Relaxed structures: P43212 Y2Ge2O7(100) on I41/amd HfSiO4(100)

1 cell of Y2Ge2O7(100) on 2 of HfSiO4(100), with [010] along [010]; the film is strained by −3.6% and −3.7% in the plane and +2.7% along its normal. The learned potential PET-MAD placed the film on the substrate, for up to three pairs of terminations. DFT then relaxed up to 6 Å on each side of the interface, with the rest of the substrate held and the rest of the film rigid, and the same atoms of each slab alone.

The interface (24 Ge, 24 Hf, 180 O, 24 Si and 24 Y atoms), relaxed in r2SCAN+rVV10:
276
Lattice="0 6.557 0 -11.925 0 0 0 0 56" pbc="T T F"
O -6.214 0.001 7.38
O -0.252 0.001 7.38
O -7.203 3.277 7.38
O -1.241 3.277 7.38
O -8.563 1.182 8.433
O -2.6 1.182 8.433
O -10.816 2.094 8.431
O -4.853 2.094 8.431
Si -5.999 3.277 8.436
Si -0.037 3.277 8.436
O -10.817 4.462 8.431
O -4.854 4.462 8.431
O -8.564 5.371 8.431
O -2.601 5.371 8.431
Si -7.418 6.555 8.437
Si -1.455 6.555 8.437
Hf -8.875 3.277 8.614
Hf -2.912 3.277 8.614
Hf -10.506 6.556 8.613
Hf -4.543 6.556 8.613
O -6.978 3.279 9.786
O -1.015 3.279 9.786
O -6.438 6.555 9.785
O -0.475 6.555 9.785
O -9.338 3.279 10.633
O -3.375 3.279 10.633
O -10.043 6.555 10.633
O -4.08 6.555 10.633
Hf -5.984 0 11.837
Hf -0.022 0 11.837
O -7.882 1.214 11.848
O -1.919 1.214 11.848
O -11.498 2.063 11.849
O -5.535 2.063 11.849
Si -10.425 3.277 11.846
Hf -7.432 3.279 11.837
Si -4.463 3.277 11.846
Hf -1.469 3.279 11.837
O -11.497 4.492 11.849
O -5.534 4.492 11.849
O -7.881 5.342 11.848
O -1.919 5.342 11.848
Si -8.953 6.556 11.845
Si -2.991 6.556 11.845
O -10.021 0 13.06
O -4.058 0 13.06
O -9.358 3.279 13.06
O -3.395 3.279 13.06
O -6.376 0 13.912
O -0.414 0 13.912
O -7.039 3.279 13.912
O -1.077 3.279 13.912
Hf -10.434 0 15.125
Si -7.453 0 15.125
Hf -4.472 0 15.125
Si -1.491 0 15.125
O -8.53 1.213 15.125
O -2.567 1.213 15.125
O -10.848 2.065 15.125
O -4.886 2.065 15.125
Hf -8.944 3.279 15.125
Si -5.963 3.279 15.125
Hf -2.981 3.279 15.125
Si 0 3.279 15.125
O -10.848 4.492 15.125
O -4.886 4.492 15.125
O -8.53 5.344 15.125
O -2.567 5.344 15.125
O -6.376 0 16.339
O -0.414 0 16.339
O -7.039 3.279 16.339
O -1.077 3.279 16.339
O -10.021 0 17.191
O -4.058 0 17.191
O -9.358 3.279 17.191
O -3.395 3.279 17.191
Si -8.944 0 18.404
Hf -5.963 0 18.404
Si -2.981 0 18.404
Hf 0 0 18.404
O -7.867 1.213 18.404
O -1.904 1.213 18.404
O -11.511 2.065 18.404
O -5.549 2.065 18.404
Si -10.434 3.279 18.404
Hf -7.453 3.279 18.404
Si -4.472 3.279 18.404
Hf -1.491 3.279 18.404
O -11.511 4.492 18.404
O -5.549 4.492 18.404
O -7.867 5.344 18.404
O -1.904 5.344 18.404
O -10.021 0 19.617
O -4.058 0 19.617
O -9.358 3.279 19.617
O -3.395 3.279 19.617
O -6.376 0 20.469
O -0.414 0 20.469
O -7.039 3.279 20.469
O -1.077 3.279 20.469
Hf -10.428 0.008 21.677
Hf -4.458 0 21.705
Si -1.494 0.002 21.675
O -8.533 1.209 21.653
O -2.571 1.209 21.687
O -10.864 2.072 21.671
O -4.89 2.059 21.686
Hf -8.959 3.272 21.677
Si -5.97 3.269 21.689
Hf -2.973 3.276 21.701
Si -0.016 3.289 21.699
O -10.858 4.501 21.689
O -4.901 4.493 21.712
O -8.524 5.335 21.686
O -2.572 5.35 21.699
Si -7.461 6.554 21.664
O -6.382 0.017 22.877
O -0.416 0.022 22.888
O -7.046 3.22 22.909
O -1.094 3.299 22.905
O -10.021 0.087 23.729
O -9.396 3.235 23.725
O -3.423 3.218 23.758
O -4.037 0.022 23.857
Hf -11.906 0.05 24.888
Si -10.468 3.311 24.943
O -11.523 4.537 24.918
O -5.591 4.453 24.86
O -7.978 5.319 24.866
Hf -5.981 6.5 24.901
Si -9.026 0.007 25.04
O -11.553 2.119 25.022
Hf -7.513 3.287 24.964
Si -4.499 3.265 24.957
Si -3.002 0.1 25.146
O -7.882 1.19 25.085
O -1.863 1.266 25.108
Hf -1.499 3.353 25.089
O -1.891 5.452 25.101
O -5.57 2.038 25.151
O -9.383 3.287 26.136
O -10.193 0.023 26.159
O -3.421 3.409 26.152
O -4.034 0.217 26.38
O -6.446 6.089 26.832
O -6.924 3.339 27.1
O -1.256 3.51 27.1
Y -5.721 1.396 27.87
Ge -6.043 4.754 27.949
Ge -2.777 3.716 28.017
Y -8.932 3.189 28.233
O -4.679 3.503 28.228
O -7.84 1.24 28.639
O -11.014 4.143 28.667
O -7.796 4.927 28.843
O -2.582 5.068 29.144
O -5.331 5.911 29.105
O -2.225 2.57 29.34
O -0.627 0.342 29.439
Ge -8.364 6.429 29.576
Ge -11.536 5.484 29.654
Y -2.893 0.541 29.781
Y -11.832 2.396 29.917
O -10.075 6.442 29.942
O -5.005 1.476 30.055
O -9.642 2.564 30.27
O -0.27 4.568 31.047
O -7.149 3.219 31.123
O -7.681 6.385 31.171
Y -2.502 4.002 31.335
Y -5.566 5.902 31.335
Ge -5.566 2.478 31.367
O -4.659 3.917 31.503
Ge -8.734 2.727 31.716
O -2.625 1.898 31.787
O -3.282 6.054 31.829
O -11.668 2.223 32.107
O -5.532 1.286 32.615
O -9.353 3.991 32.774
Ge -2.811 0.726 33.037
O -8.687 1.56 32.982
Y -8.506 5.974 33.232
Ge -11.605 1.097 33.411
Y -11.546 4.214 33.401
O -10.672 6.219 33.37
O -6.285 5.431 33.481
O -1.804 4.078 33.617
O -1.233 0.356 33.709
O -4.218 3.6 34.494
O -3.652 0.718 34.553
O -11.089 2.168 34.717
Y -5.808 0.944 34.791
O -6.719 2.942 34.848
Ge -5.763 4.364 34.785
Y -8.87 2.686 34.96
Ge -2.63 4.012 35.139
O -8.735 4.819 35.297
O -8.01 0.678 35.389
O -11.763 4.515 35.607
O -5.701 5.51 36.071
O -2.087 2.772 36.27
O -2.691 5.205 36.387
Ge -8.603 6.025 36.531
Y -2.909 0.771 36.717
O -0.744 0.529 36.861
Y -11.796 2.532 36.893
Ge -11.736 5.651 36.898
O -5.128 1.322 36.97
O -9.614 2.67 37.111
O -10.184 6.393 37.196
O -7.201 3.152 37.984
O -7.764 6.031 38.047
O -0.327 4.579 38.206
Ge -5.654 2.389 38.271
O -4.697 3.811 38.336
Y -5.607 5.81 38.283
Y -2.546 4.064 38.447
Ge -8.786 2.734 38.633
O -2.667 1.93 38.783
O -3.404 6.074 38.874
O -11.568 2.232 39.099
O -5.706 1.247 39.561
O -9.331 3.974 39.763
O -8.713 1.542 39.882
Ge -2.811 0.726 40.018
Y -8.506 5.974 40.212
Ge -11.605 1.097 40.391
Y -11.546 4.214 40.381
O -10.672 6.219 40.35
O -6.285 5.431 40.461
O -1.804 4.078 40.597
O -1.233 0.356 40.69
O -3.652 0.718 41.533
O -4.218 3.6 41.475
O -11.089 2.168 41.698
Y -5.808 0.944 41.771
O -6.719 2.942 41.828
Ge -5.763 4.364 41.766
Y -8.87 2.686 41.94
Ge -2.63 4.012 42.119
O -8.735 4.819 42.277
O -8.01 0.678 42.369
O -11.747 4.46 42.639
O -5.71 5.502 43.052
O -2.079 2.793 43.262
O -2.846 5.189 43.362
Ge -8.655 6.044 43.482
O -0.783 0.497 43.704
Y -2.933 0.78 43.768
Ge -11.763 5.642 43.883
Y -11.733 2.45 43.961
O -5.158 1.317 44.104
O -9.538 2.87 44.097
O -10.235 6.5 44.127
O -7.745 6.051 44.942
O -7.079 3.37 45.211
O -0.379 4.618 45.242
Y -5.587 5.594 45.216
Y -2.591 3.996 45.27
Ge -5.762 2.193 45.543
O -2.351 1.905 45.728
Ge -8.805 3.144 45.655
O -4.679 3.568 45.787
O -3.371 6.046 45.789
O -11.384 2.282 46.114
O -6.194 0.82 46.545
O -9.378 4.558 46.522
O -8.788 1.964 46.88
Ge -2.707 0.713 47.017
Y -8.383 6.553 47.001
Y -11.405 4.461 47.331
O -1.019 0.099 47.388
Ge -11.583 1.322 47.587
O -10.443 6.545 47.905
O -3.736 1.091 48.255
O -11.737 2.725 48.612

The strained slab of P43212 Y2Ge2O7(100) alone (24 Ge, 84 O and 24 Y atoms), relaxed in r2SCAN+rVV10:
132
Lattice="0 6.557 0 -11.925 0 0 0 0 35.84" pbc="T T F"
O -5.61 6.011 6.922
O -1.79 4.507 7.252
O -6.929 3.268 7.595
Ge -5.786 4.597 7.926
O -4.439 3.365 8.13
Y -5.963 1.21 8.156
Y -8.972 3.271 8.494
Ge -2.758 4.019 8.492
O -8.589 5.242 8.625
O -11.191 4.088 8.95
O -7.978 1.283 8.991
O -6.011 5.521 9.41
O -0.777 0.293 9.705
O -2.067 2.782 9.693
O -3.139 5.19 9.8
Ge -8.567 6.425 9.847
Ge -11.616 5.475 9.94
Y -2.862 0.728 10.207
O -10.302 0.11 10.255
O -5.088 1.333 10.262
Y -11.778 2.313 10.277
O -9.625 2.784 10.565
O -7.143 3.218 11.384
O -0.28 4.606 11.39
O -7.843 6.155 11.407
Y -5.638 5.722 11.538
Ge -5.614 2.363 11.621
Y -2.51 4.066 11.723
O -4.663 3.769 11.807
Ge -8.724 2.775 12.029
O -2.597 1.912 12.123
O -3.372 6.077 12.213
O -11.647 2.228 12.441
O -5.645 1.178 12.861
O -8.677 1.554 13.245
O -9.343 3.977 13.153
Ge -2.813 0.724 13.362
Y -8.508 5.972 13.557
Ge -11.607 1.094 13.736
Y -11.548 4.212 13.726
O -10.674 6.217 13.695
O -6.287 5.428 13.806
O -1.806 4.075 13.942
O -1.234 0.354 14.034
O -4.22 3.597 14.819
O -3.654 0.716 14.878
O -11.091 2.166 15.042
Y -5.809 0.942 15.116
Ge -5.765 4.362 15.11
O -6.721 2.939 15.173
Y -8.871 2.684 15.285
Ge -2.632 4.009 15.463
O -8.737 4.817 15.622
O -8.012 0.675 15.714
O -11.765 4.513 15.932
O -5.703 5.507 16.396
O -2.089 2.77 16.595
O -2.693 5.203 16.712
Ge -8.605 6.022 16.855
Y -2.911 0.769 17.042
O -0.745 0.526 17.186
Y -11.798 2.53 17.218
Ge -11.738 5.648 17.223
O -5.13 1.32 17.294
O -9.616 2.667 17.436
O -10.185 6.391 17.521
O -7.203 3.149 18.309
O -7.766 6.029 18.372
O -0.329 4.577 18.531
Ge -5.656 2.386 18.596
Y -5.609 5.808 18.608
O -4.699 3.808 18.661
Y -2.548 4.062 18.772
Ge -8.788 2.732 18.958
O -2.669 1.927 19.108
O -3.406 6.072 19.199
O -11.57 2.23 19.424
O -5.708 1.244 19.885
O -9.333 3.972 20.088
O -8.715 1.54 20.207
Ge -2.813 0.724 20.343
Y -8.508 5.972 20.537
Ge -11.607 1.094 20.716
Y -11.548 4.212 20.706
O -10.674 6.217 20.675
O -6.287 5.428 20.786
O -1.806 4.075 20.922
O -1.234 0.354 21.015
O -4.22 3.597 21.8
O -3.654 0.716 21.858
O -11.091 2.166 22.023
Y -5.809 0.942 22.096
Ge -5.765 4.362 22.09
O -6.721 2.939 22.153
Y -8.871 2.684 22.265
Ge -2.632 4.009 22.444
O -8.737 4.817 22.602
O -8.012 0.675 22.694
O -11.749 4.458 22.964
O -5.712 5.499 23.377
O -2.081 2.79 23.587
O -2.848 5.186 23.687
Ge -8.657 6.042 23.807
O -0.784 0.494 24.029
Y -2.934 0.778 24.093
Ge -11.765 5.639 24.208
Y -11.735 2.448 24.286
O -5.16 1.314 24.429
O -9.54 2.867 24.422
O -10.236 6.497 24.452
O -7.747 6.049 25.267
O -7.08 3.367 25.536
Y -5.589 5.591 25.541
Y -2.593 3.993 25.595
O -0.381 4.615 25.566
Ge -5.764 2.191 25.868
Ge -8.807 3.141 25.98
O -2.353 1.903 26.053
O -4.681 3.565 26.111
O -3.373 6.044 26.113
O -11.386 2.28 26.438
O -9.38 4.555 26.847
O -6.196 0.817 26.87
O -8.79 1.962 27.205
Ge -2.709 0.71 27.342
Y -8.385 6.55 27.326
O -1.02 0.096 27.713
Y -11.407 4.459 27.656
Ge -11.585 1.32 27.912
O -10.445 6.542 28.23
O -3.738 1.088 28.58
O -11.739 2.722 28.937
